Relaxed structures: Fm-3m Ag(100) on Fm-3m ScB12(100)

13 cells of Ag(100) on 4 of ScB12(100), with [05-1] along [011]; the film is strained by +0.5% and +0.5% in the plane and −0.8% along its normal. The learned potential PET-MAD placed the film on the substrate, for up to three pairs of terminations. DFT then relaxed up to 6 Å on each side of the interface, with the rest of the substrate held and the rest of the film rigid, and the same atoms of each slab alone.

The interface (Ag78B144Sc12), relaxed in r2SCAN+rVV10:
234
Lattice="10.4628 0 0 0 10.4628 0 0 0 35.84" pbc="T T F"
B 1.003 0.991 7.001
B 6.235 0.991 7.001
B 4.242 4.23 6.997
B 9.473 4.23 6.997
B 1.003 6.223 7.001
B 6.235 6.223 7.001
B 4.242 9.461 6.997
B 9.473 9.461 6.997
B 4.648 0.58 7.095
B 9.88 0.58 7.095
B 0.585 4.646 7.069
B 5.816 4.646 7.069
B 4.648 5.811 7.095
B 9.88 5.811 7.095
B 0.585 9.878 7.069
B 5.816 9.878 7.069
B 1.975 1.966 7.825
B 7.207 1.966 7.825
B 3.265 3.26 7.824
B 8.497 3.26 7.824
B 1.975 7.198 7.825
B 7.207 7.198 7.825
B 3.265 8.491 7.824
B 8.497 8.491 7.824
B 1.591 3.64 8.039
B 6.822 3.64 8.039
B 1.591 8.871 8.039
B 6.822 8.871 8.039
B 3.651 1.583 8.075
B 8.882 1.583 8.075
B 3.651 6.814 8.075
B 8.882 6.814 8.075
B 2.562 0.846 9.241
B 7.793 0.846 9.241
B 0.857 2.583 9.24
B 6.089 2.583 9.24
B 4.387 2.667 9.242
B 9.618 2.667 9.242
B 2.644 4.377 9.24
B 7.875 4.377 9.24
B 2.562 6.077 9.241
B 7.793 6.077 9.241
B 0.857 7.814 9.24
B 6.089 7.814 9.24
B 4.387 7.898 9.242
B 9.618 7.898 9.242
B 2.644 9.608 9.24
B 7.875 9.608 9.24
Sc 0.003 5.222 9.472
Sc 5.234 5.222 9.472
Sc 0.003 10.453 9.472
Sc 5.234 10.453 9.472
B 1.715 1.714 10.5
B 3.49 1.743 10.496
B 6.946 1.714 10.5
B 8.721 1.743 10.496
B 1.753 3.48 10.517
B 3.518 3.518 10.499
B 6.984 3.48 10.517
B 8.75 3.518 10.499
B 1.715 6.945 10.5
B 6.946 6.945 10.5
B 3.49 6.974 10.496
B 8.721 6.974 10.496
B 1.753 8.711 10.517
B 3.518 8.75 10.499
B 6.984 8.711 10.517
B 8.75 8.75 10.499
B 0.886 0.886 11.71
B 4.345 0.886 11.71
B 6.117 0.886 11.71
B 9.577 0.886 11.71
B 0.886 4.345 11.71
B 4.345 4.345 11.71
B 6.117 4.345 11.71
B 9.577 4.345 11.71
B 0.886 6.117 11.71
B 4.345 6.117 11.71
B 6.117 6.117 11.71
B 9.577 6.117 11.71
B 0.886 9.577 11.71
B 4.345 9.577 11.71
B 6.117 9.577 11.71
B 9.577 9.577 11.71
B 5.247 1.794 12.948
Sc 2.61 2.62 12.863
B 10.455 3.431 12.941
B 1.807 5.237 12.934
B 8.678 5.228 12.948
B 0.002 7.022 12.943
Sc 7.852 7.844 12.922
B 5.224 8.667 12.938
B 3.423 10.461 12.934
B 1.738 0.004 12.997
B 7.011 0.022 12.952
B 8.695 0.022 12.985
B 0.002 1.746 12.993
Sc 7.845 2.619 12.988
B 5.234 3.48 12.994
B 3.492 5.236 12.997
B 6.994 5.222 12.986
B 5.215 6.983 12.989
Sc 2.612 7.846 13.013
B 0.017 8.707 12.987
B 4.261 0.956 14.135
B 0.953 4.283 14.133
B 6.151 9.53 14.139
B 6.07 0.858 14.218
B 9.605 4.354 14.19
B 0.891 6.101 14.171
B 9.553 6.145 14.154
B 4.353 9.604 14.172
B 0.812 0.831 14.326
B 9.524 0.926 14.266
B 6.169 4.298 14.264
B 4.413 4.403 14.316
B 6.074 6.062 14.275
B 4.319 6.158 14.285
B 0.914 9.54 14.28
B 9.614 9.623 14.26
B 3.315 1.888 15.238
B 1.881 3.35 15.242
B 8.683 7.01 15.334
B 7.03 8.633 15.291
B 8.749 3.516 15.423
B 1.74 6.964 15.381
B 3.507 8.737 15.376
B 6.91 1.67 15.491
B 6.888 6.881 15.542
B 8.795 8.784 15.51
B 1.609 1.647 15.622
B 8.749 1.723 15.564
B 6.944 3.492 15.557
B 3.589 3.591 15.598
B 3.543 6.934 15.604
B 1.71 8.768 15.59
Sc 10.438 5.33 16.364
Sc 5.268 10.399 16.374
Sc 5.278 5.26 16.453
Sc 10.402 10.398 16.451
B 2.908 0.941 16.648
B 2.318 4.293 16.65
B 8.002 6.05 16.574
B 9.626 7.705 16.592
B 6.113 8.061 16.619
B 7.656 9.536 16.6
B 7.74 0.758 16.666
B 4.243 2.298 16.66
B 5.954 2.439 16.665
B 9.659 2.901 16.707
B 0.936 2.967 16.658
B 8.05 4.358 16.727
B 2.399 6.025 16.655
B 0.862 7.643 16.694
B 4.394 8.096 16.698
B 2.859 9.668 16.66
Ag 2.601 2.62 18.524
Ag 8.954 1.722 18.611
Ag 6.725 3.494 18.624
Ag 8.313 5.884 18.821
Ag 1.753 6.709 18.752
Ag 5.85 7.382 18.807
Ag 9.821 8.3 18.81
Ag 3.463 8.992 18.762
Ag 7.356 9.809 18.827
Ag 1.098 0.202 19.015
Ag 5.039 1.19 18.956
Ag 0.168 4.049 18.955
Ag 4.115 5.032 19.016
Ag 7.062 1.427 20.842
Ag 6.249 5.421 20.82
Ag 10.259 6.224 20.85
Ag 9.427 10.273 20.816
Ag 3.062 0.633 20.892
Ag 0.591 2.173 20.904
Ag 4.62 3.063 20.907
Ag 8.615 3.804 20.854
Ag 2.146 4.601 20.889
Ag 3.798 7.068 20.886
Ag 7.836 7.845 20.867
Ag 1.413 8.628 20.886
Ag 5.412 9.471 20.852
Ag 0.993 0.187 22.889
Ag 5.045 1.02 22.898
Ag 9.037 1.795 22.874
Ag 2.606 2.616 22.889
Ag 6.634 3.434 22.875
Ag 0.168 4.214 22.899
Ag 4.215 5.048 22.889
Ag 8.234 5.837 22.87
Ag 1.789 6.631 22.886
Ag 5.828 7.442 22.868
Ag 9.845 8.253 22.866
Ag 3.42 9.066 22.886
Ag 7.439 9.858 22.865
Ag 3.007 0.605 24.904
Ag 7.031 1.409 24.904
Ag 0.593 2.214 24.904
Ag 4.617 3.019 24.904
Ag 8.641 3.824 24.904
Ag 2.202 4.629 24.904
Ag 6.226 5.434 24.904
Ag 10.251 6.239 24.904
Ag 3.812 7.043 24.904
Ag 7.836 7.848 24.904
Ag 1.397 8.653 24.904
Ag 5.421 9.458 24.904
Ag 9.446 10.263 24.904
Ag 0.991 0.201 26.938
Ag 5.016 1.005 26.938
Ag 9.04 1.81 26.938
Ag 2.601 2.615 26.938
Ag 6.625 3.42 26.938
Ag 0.186 4.225 26.938
Ag 4.211 5.03 26.938
Ag 8.235 5.834 26.938
Ag 1.796 6.639 26.938
Ag 5.82 7.444 26.938
Ag 9.845 8.249 26.938
Ag 3.406 9.054 26.938
Ag 7.43 9.859 26.938
Ag 3.003 0.605 28.929
Ag 7.027 1.41 28.929
Ag 0.589 2.215 28.929
Ag 4.613 3.019 28.929
Ag 8.637 3.824 28.929
Ag 2.198 4.629 28.929
Ag 6.222 5.434 28.929
Ag 10.246 6.239 28.929
Ag 3.808 7.044 28.929
Ag 7.832 7.848 28.929
Ag 1.393 8.653 28.929
Ag 5.418 9.458 28.929
Ag 9.442 10.263 28.929

The strained slab of Fm-3m Ag(100) alone (Ag78), relaxed in r2SCAN+rVV10:
78
Lattice="10.4628 0 0 0 10.4628 0 0 0 24" pbc="T T F"
Ag 10.053 0.433 7.007
Ag 3.615 1.238 7.007
Ag 7.639 2.043 7.007
Ag 1.2 2.847 7.007
Ag 5.224 3.652 7.007
Ag 9.248 4.457 7.007
Ag 2.81 5.262 7.007
Ag 6.834 6.067 7.007
Ag 0.395 6.872 7.007
Ag 4.419 7.676 7.007
Ag 8.443 8.481 7.007
Ag 2.005 9.286 7.007
Ag 6.029 10.091 7.007
Ag 8.041 0.03 8.986
Ag 1.603 0.835 8.986
Ag 5.627 1.64 8.986
Ag 9.651 2.445 8.986
Ag 3.212 3.249 8.986
Ag 7.237 4.054 8.986
Ag 0.798 4.859 8.986
Ag 4.822 5.664 8.986
Ag 8.846 6.469 8.986
Ag 2.408 7.274 8.986
Ag 6.432 8.078 8.986
Ag 10.456 8.883 8.986
Ag 4.017 9.688 8.986
Ag 10.054 0.432 10.993
Ag 3.616 1.237 10.993
Ag 7.64 2.042 10.993
Ag 1.201 2.846 10.993
Ag 5.225 3.651 10.993
Ag 9.249 4.456 10.993
Ag 2.811 5.261 10.993
Ag 6.835 6.066 10.993
Ag 0.396 6.871 10.993
Ag 4.42 7.675 10.993
Ag 8.445 8.48 10.993
Ag 2.006 9.285 10.993
Ag 6.03 10.09 10.993
Ag 8.043 0.029 13.012
Ag 1.604 0.834 13.012
Ag 5.629 1.639 13.012
Ag 9.653 2.444 13.012
Ag 3.214 3.249 13.012
Ag 7.238 4.053 13.012
Ag 0.8 4.858 13.012
Ag 4.824 5.663 13.012
Ag 8.848 6.468 13.012
Ag 2.409 7.273 13.012
Ag 6.433 8.078 13.012
Ag 10.457 8.882 13.012
Ag 4.019 9.687 13.012
Ag 10.052 0.43 15.045
Ag 3.613 1.235 15.045
Ag 7.637 2.04 15.045
Ag 1.198 2.845 15.045
Ag 5.223 3.649 15.045
Ag 9.247 4.454 15.045
Ag 2.808 5.259 15.045
Ag 6.832 6.064 15.045
Ag 0.394 6.869 15.045
Ag 4.418 7.673 15.045
Ag 8.442 8.478 15.045
Ag 2.003 9.283 15.045
Ag 6.027 10.088 15.045
Ag 8.039 0.029 17.037
Ag 1.6 0.834 17.037
Ag 5.625 1.639 17.037
Ag 9.649 2.444 17.037
Ag 3.21 3.249 17.037
Ag 7.234 4.054 17.037
Ag 0.795 4.859 17.037
Ag 4.82 5.663 17.037
Ag 8.844 6.468 17.037
Ag 2.405 7.273 17.037
Ag 6.429 8.078 17.037
Ag 10.454 8.883 17.037
Ag 4.015 9.688 17.037

The interface (Ag78B144Sc12), relaxed in r2SCAN+rVV10:
234
Lattice="10.4628 0 0 0 10.4628 0 0 0 35.84" pbc="T T F"
B 4.945 1.535 7.048
B 10.176 1.535 7.048
B 4.945 6.767 7.048
B 10.176 6.767 7.048
B 3.696 0.286 7.051
B 8.927 0.286 7.051
B 3.696 5.518 7.051
B 8.927 5.518 7.051
B 2.063 0.079 7.308
B 7.295 0.079 7.308
B 5.152 3.167 7.31
B 10.383 3.167 7.31
B 2.063 5.311 7.308
B 7.295 5.311 7.308
B 5.152 8.399 7.31
B 10.383 8.399 7.31
Sc 2.68 2.552 7.422
Sc 7.912 2.552 7.422
Sc 2.68 7.783 7.422
Sc 7.912 7.783 7.422
B 1.001 4.228 8.146
B 6.232 4.228 8.146
B 1.001 9.46 8.146
B 6.232 9.46 8.146
B 0.927 0.909 8.257
B 6.159 0.909 8.257
B 4.325 4.305 8.262
B 9.557 4.305 8.262
B 0.927 6.141 8.257
B 6.159 6.141 8.257
B 4.325 9.537 8.262
B 9.557 9.537 8.262
B 4.422 0.813 8.536
B 9.653 0.813 8.536
B 4.422 6.045 8.536
B 9.653 6.045 8.536
B 1.755 3.478 9.498
B 6.986 3.478 9.498
B 1.755 8.709 9.498
B 6.986 8.709 9.498
B 1.762 1.708 9.552
B 6.993 1.708 9.552
B 3.523 3.47 9.554
B 8.754 3.47 9.554
B 1.762 6.94 9.552
B 6.993 6.94 9.552
B 3.523 8.702 9.554
B 8.754 8.702 9.554
B 3.551 1.68 9.707
B 8.783 1.68 9.707
B 3.551 6.912 9.707
B 8.783 6.912 9.707
B 2.554 0.813 10.844
B 7.786 0.813 10.844
B 0.877 2.649 10.805
B 6.108 2.649 10.805
B 4.418 2.675 10.844
B 9.65 2.675 10.844
B 2.581 4.354 10.806
B 7.813 4.354 10.806
Sc 0.005 5.222 10.831
Sc 5.237 5.222 10.831
B 2.554 6.044 10.844
B 7.786 6.044 10.844
B 0.877 7.881 10.805
B 4.418 7.907 10.844
B 6.108 7.881 10.805
B 9.65 7.907 10.844
B 2.581 9.586 10.806
B 7.813 9.586 10.806
Sc 0.005 10.454 10.831
Sc 5.237 10.454 10.831
B 1.73 1.73 12.075
B 3.502 1.73 12.075
B 6.961 1.73 12.075
B 8.733 1.73 12.075
B 1.73 3.502 12.075
B 3.502 3.502 12.075
B 6.961 3.502 12.075
B 8.733 3.502 12.075
B 1.73 6.961 12.075
B 3.502 6.961 12.075
B 6.961 6.961 12.075
B 8.733 6.961 12.075
B 1.73 8.733 12.075
B 3.502 8.733 12.075
B 6.961 8.733 12.075
B 8.733 8.733 12.075
B 0.856 0.867 13.261
B 4.317 0.914 13.29
B 6.088 0.867 13.26
B 9.552 0.92 13.293
B 0.902 4.323 13.287
B 6.139 4.332 13.285
B 4.357 4.369 13.268
B 9.588 4.362 13.267
B 0.863 6.11 13.277
B 4.324 6.141 13.273
B 6.099 6.12 13.282
B 9.552 6.131 13.282
B 0.908 9.553 13.297
B 4.363 9.612 13.257
B 6.141 9.55 13.31
B 9.587 9.608 13.274
Sc 2.616 2.632 14.374
Sc 7.837 2.633 14.353
Sc 2.597 7.857 14.378
Sc 7.828 7.853 14.36
B 3.456 0.035 14.537
B 8.685 0.066 14.538
B 5.201 1.776 14.526
B 0.039 3.461 14.539
B 5.276 3.466 14.525
B 1.767 5.194 14.52
B 7.007 5.207 14.53
B 3.456 5.273 14.524
B 8.696 5.264 14.544
B 5.153 7.02 14.531
B 10.39 7.001 14.532
B 0.014 8.689 14.524
B 5.222 8.71 14.55
B 1.766 10.447 14.54
B 6.994 10.443 14.544
B 10.449 1.766 14.552
B 1.054 1.029 15.746
B 6.253 1.041 15.706
B 4.216 4.215 15.673
B 9.453 4.195 15.713
B 1.017 6.261 15.66
B 6.241 6.284 15.663
B 4.164 9.448 15.742
B 9.412 9.432 15.676
B 4.559 0.68 15.936
B 0.67 4.578 15.931
B 5.892 4.601 15.929
B 4.558 5.903 15.924
B 0.652 9.783 15.935
B 9.809 0.653 15.966
B 9.798 5.889 15.963
B 5.872 9.818 15.975
B 8.452 8.448 16.73
B 2.012 2.049 16.83
B 7.204 2.027 16.766
B 8.454 3.234 16.766
B 3.249 3.309 16.793
B 1.992 7.169 16.779
B 7.211 7.225 16.757
B 8.834 1.605 16.913
B 3.662 1.679 16.881
B 6.844 3.658 16.915
B 3.221 8.453 16.86
B 1.548 8.792 16.898
B 1.624 3.697 16.953
B 3.615 6.791 16.961
B 8.838 6.824 16.98
B 6.81 8.849 16.969
Ag 5.112 3.391 18.48
Ag 2.663 5.239 18.453
Ag 6.886 5.793 18.526
Ag 0.308 7.154 18.475
Ag 9.347 4.541 18.55
Ag 4.827 7.844 18.558
Ag 10.001 0.311 18.67
Ag 6.112 10.333 18.683
Ag 0.984 2.696 18.858
Ag 2.124 9.349 18.927
Ag 3.51 1.182 18.999
Ag 7.743 2.119 18.976
Ag 8.32 8.512 18.957
Ag 4.813 5.645 20.518
Ag 0.78 4.912 20.65
Ag 2.463 7.192 20.65
Ag 3.175 3.352 20.724
Ag 8.872 6.418 20.705
Ag 8.036 0.05 20.844
Ag 5.607 1.695 20.802
Ag 7.187 4.12 20.761
Ag 6.415 8.016 20.828
Ag 0.004 8.854 20.774
Ag 4.125 9.641 20.816
Ag 1.51 0.809 20.877
Ag 9.641 2.485 20.886
Ag 2.804 5.282 22.742
Ag 10.034 0.413 22.833
Ag 3.602 1.255 22.755
Ag 7.606 2.084 22.782
Ag 1.209 2.892 22.776
Ag 5.184 3.7 22.765
Ag 9.248 4.497 22.785
Ag 6.815 6.052 22.773
Ag 0.416 6.856 22.75
Ag 4.407 7.621 22.762
Ag 8.451 8.442 22.757
Ag 2.027 9.237 22.75
Ag 6.032 10.092 22.816
Ag 8.034 0.032 24.789
Ag 1.596 0.837 24.789
Ag 5.62 1.641 24.789
Ag 9.644 2.446 24.789
Ag 3.205 3.251 24.789
Ag 7.23 4.056 24.789
Ag 0.791 4.861 24.789
Ag 4.815 5.666 24.789
Ag 8.839 6.471 24.789
Ag 2.401 7.275 24.789
Ag 6.425 8.08 24.789
Ag 10.449 8.885 24.789
Ag 4.01 9.69 24.789
Ag 10.043 0.433 26.822
Ag 3.604 1.237 26.822
Ag 7.628 2.042 26.822
Ag 1.19 2.847 26.822
Ag 5.214 3.652 26.822
Ag 9.238 4.457 26.822
Ag 2.799 5.262 26.822
Ag 6.824 6.066 26.822
Ag 0.385 6.871 26.822
Ag 4.409 7.676 26.822
Ag 8.433 8.481 26.822
Ag 1.994 9.286 26.822
Ag 6.019 10.091 26.822
Ag 8.03 0.032 28.814
Ag 1.592 0.837 28.814
Ag 5.616 1.642 28.814
Ag 9.64 2.447 28.814
Ag 3.201 3.251 28.814
Ag 7.225 4.056 28.814
Ag 0.787 4.861 28.814
Ag 4.811 5.666 28.814
Ag 8.835 6.471 28.814
Ag 2.397 7.276 28.814
Ag 6.421 8.08 28.814
Ag 10.445 8.885 28.814
Ag 4.006 9.69 28.814
